Relaxed surfaces of BiCaClO2 (I4mm)

Miller indices refer to the conventional cell with roughly a = 3.8 Å, c = 12.3 Å. A slab's termination, or an adsorbate's site, needn't be the most stable one. Unless it was free, the lattice is the bulk crystal's, which may come from another functional.

A (107) slab (7 Bi, 7 Ca, 7 Cl and 14 O atoms), relaxed in r2SCAN+rVV10 with the first 12 atoms held:
35
Lattice="3.8575 0 0 -1.9288 14.8176 0 0 0 26.4515" pbc="T T F"
Ca 0 10.293 11.294
O 0 12.563 11.635
Cl 1.929 4.387 12.278
O 1.929 10.806 12.429
Bi 1.929 12.992 12.584
Ca 0 6.778 12.884
O 0 9.048 13.224
Cl 1.929 0.872 13.868
O 1.929 7.291 14.019
Bi 1.929 9.478 14.173
Ca 0 3.263 14.473
O 0 5.534 14.814
Cl 0 0.447 7.568
Ca 1.929 2.398 8.241
O 1.929 4.816 8.24
Bi 0 5.171 9.249
Cl 1.929 11.521 9.239
O 0 3.108 9.346
Ca 0 13.717 9.651
O 1.929 1.279 10.152
Cl 1.929 7.69 10.774
O 1.929 14.339 10.846
Bi 0 1.623 11.112
Cl 0 12.199 15.381
O 1.929 3.744 15.659
Bi 1.929 6.025 15.747
Ca 1.929 14.437 16.042
O 0 1.941 16.387
Cl 0 8.693 16.875
O 1.929 0.174 17.203
Bi 1.929 2.325 17.313
Ca 1.929 10.835 17.669
O 1.929 13.163 17.934
O 0 11.381 18.71
Bi 0 13.43 18.907

A (100) slab (6 Bi, 6 Ca, 6 Cl and 12 O atoms), relaxed in r2SCAN+rVV10 with the first 10 atoms held:
30
Lattice="3.8575 0 0 0 12.211 0 0 0 24.6638" pbc="T T F"
Cl 0 0.277 11.368
O 1.929 3.059 11.368
Bi 0 4.101 11.368
Ca 0 7.919 11.368
O 1.929 9.165 11.368
Ca 1.929 1.813 13.296
O 0 3.059 13.296
Cl 1.929 6.382 13.296
O 0 9.165 13.296
Bi 1.929 10.206 13.296
O 1.929 2.878 7.315
O 1.929 8.992 7.407
Bi 0 3.841 7.497
Ca 0 7.979 7.525
Cl 0 0.161 7.939
Cl 1.929 6.084 8.918
Bi 1.929 10.112 9.223
Ca 1.929 1.652 9.395
O 0 3.056 9.387
O 0 9.024 9.421
O 1.929 2.919 15.242
Ca 0 7.758 15.269
O 1.929 9.162 15.277
Bi 0 4.007 15.441
Cl 0 12.19 15.746
Cl 1.929 6.266 16.725
Ca 1.929 1.873 17.138
Bi 1.929 9.946 17.166
O 0 2.887 17.257
O 0 8.983 17.349

A (001) slab (6 Bi, 6 Ca, 6 Cl and 12 O atoms), relaxed in r2SCAN+rVV10 with the first 14 atoms held:
30
Lattice="5.4554 0 0 0 5.4554 0 0 0 33.3364" pbc="T T F"
Cl 2.728 0 13.615
Cl 0 2.728 13.615
Ca 0 0 15.152
Ca 2.728 2.728 15.152
O 1.364 1.364 16.398
O 4.092 1.364 16.398
O 1.364 4.092 16.398
O 4.092 4.092 16.398
Bi 2.728 0 17.439
Bi 0 2.728 17.439
Cl 0 0 19.721
Cl 2.728 2.728 19.721
Ca 2.728 0 21.258
Ca 0 2.728 21.258
Cl 0 0 7.712
Ca 2.728 0 9.247
Ca 0 2.728 9.247
O 1.38 1.38 10.4
O 4.076 1.38 10.4
O 1.38 4.076 10.4
O 4.076 4.076 10.4
Bi 0 0 11.454
Bi 2.728 2.728 11.511
O 1.375 1.352 22.46
O 4.08 1.352 22.46
O 1.375 4.103 22.46
O 4.08 4.103 22.46
Bi 0 0 23.54
Bi 2.728 2.728 23.54
Cl 0 2.728 25.222

A (105) slab (6 Bi, 6 Ca, 6 Cl and 12 O atoms), relaxed in r2SCAN+rVV10 with the first 10 atoms held:
30
Lattice="3.8575 0 0 -1.9288 11.414 0 0 0 26.6564" pbc="T T F"
Cl 1.929 5.043 11.637
Ca 0 7.495 11.904
O 0 9.791 11.924
Bi 1.929 10.348 12.804
O 1.929 8.161 12.956
Cl 1.929 1.784 13.7
Ca 0 4.236 13.967
O 0 6.532 13.988
Bi 1.929 7.089 14.868
O 1.929 4.902 15.02
Cl 0 0.484 7.508
O 1.929 4.936 7.683
Ca 1.929 2.53 7.952
Bi 0 5.392 8.656
O 0 3.35 8.946
Cl 1.929 8.246 9.592
Ca 0 10.703 9.815
O 1.929 1.665 9.985
O 1.929 11.411 10.845
Bi 0 2.122 10.905
Cl 0 10.039 15.593
Ca 0 0.946 16.125
O 0 3.261 16.052
Bi 1.929 3.83 16.936
O 1.929 1.636 17.182
Cl 0 6.784 17.582
O 1.929 11.303 18.123
Ca 1.929 8.969 18.198
Bi 1.929 0.309 19.049
O 0 9.655 19.115

A (001) slab (9 Bi, 9 Ca, 9 Cl and 18 O atoms), relaxed in r2SCAN+rVV10 with the first 21 atoms held:
45
Lattice="5.4554 0 0 2.7277 8.183 0 0 0 33.3364" pbc="T T F"
Cl 2.728 0 13.615
Cl 5.455 2.728 13.615
Cl 2.728 5.455 13.615
Ca 0 0 15.152
Ca 2.728 2.728 15.152
Ca 5.455 5.455 15.152
O 1.364 1.364 16.398
O 4.092 1.364 16.398
O 1.364 4.092 16.398
O 4.092 4.092 16.398
O 4.092 6.819 16.398
O 6.819 6.819 16.398
Bi 2.728 0 17.439
Bi 5.455 2.728 17.439
Bi 2.728 5.455 17.439
Cl 0 0 19.721
Cl 2.728 2.728 19.721
Cl 5.455 5.455 19.721
Ca 2.728 0 21.258
Ca 5.455 2.728 21.258
Ca 2.728 5.455 21.258
Cl 2.728 2.873 7.672
Cl 2.728 8.037 7.672
Ca 2.728 0.1 9.078
Ca 5.455 2.628 9.078
Ca 2.728 5.455 9.098
O 4.119 4.104 10.286
O 6.791 4.104 10.286
O 4.119 6.807 10.286
O 6.791 6.807 10.286
O 1.364 1.364 10.377
O 4.092 1.364 10.377
Bi 2.728 2.764 11.362
Bi 5.455 5.455 11.373
Bi 2.728 8.147 11.362
O 1.364 1.364 22.506
O 4.092 1.364 22.506
O 4.1 4.081 22.481
O 6.811 4.081 22.481
O 4.1 6.83 22.481
O 6.811 6.83 22.481
Bi 2.728 2.773 23.536
Bi 2.728 8.138 23.536
Bi 5.455 5.455 23.576
Cl 2.728 5.455 25.275
